Relaxed crystal structures

WCr (Cmmm), relaxed in r2SCAN:
{"group": "Cmmm", "cell": {"a": 3.065, "b": 4.36, "c": 4.282}, "sites": [["Cr", "2a", 0, 0, 0], ["W", "2c", 0.5, 0, 0.5]]}
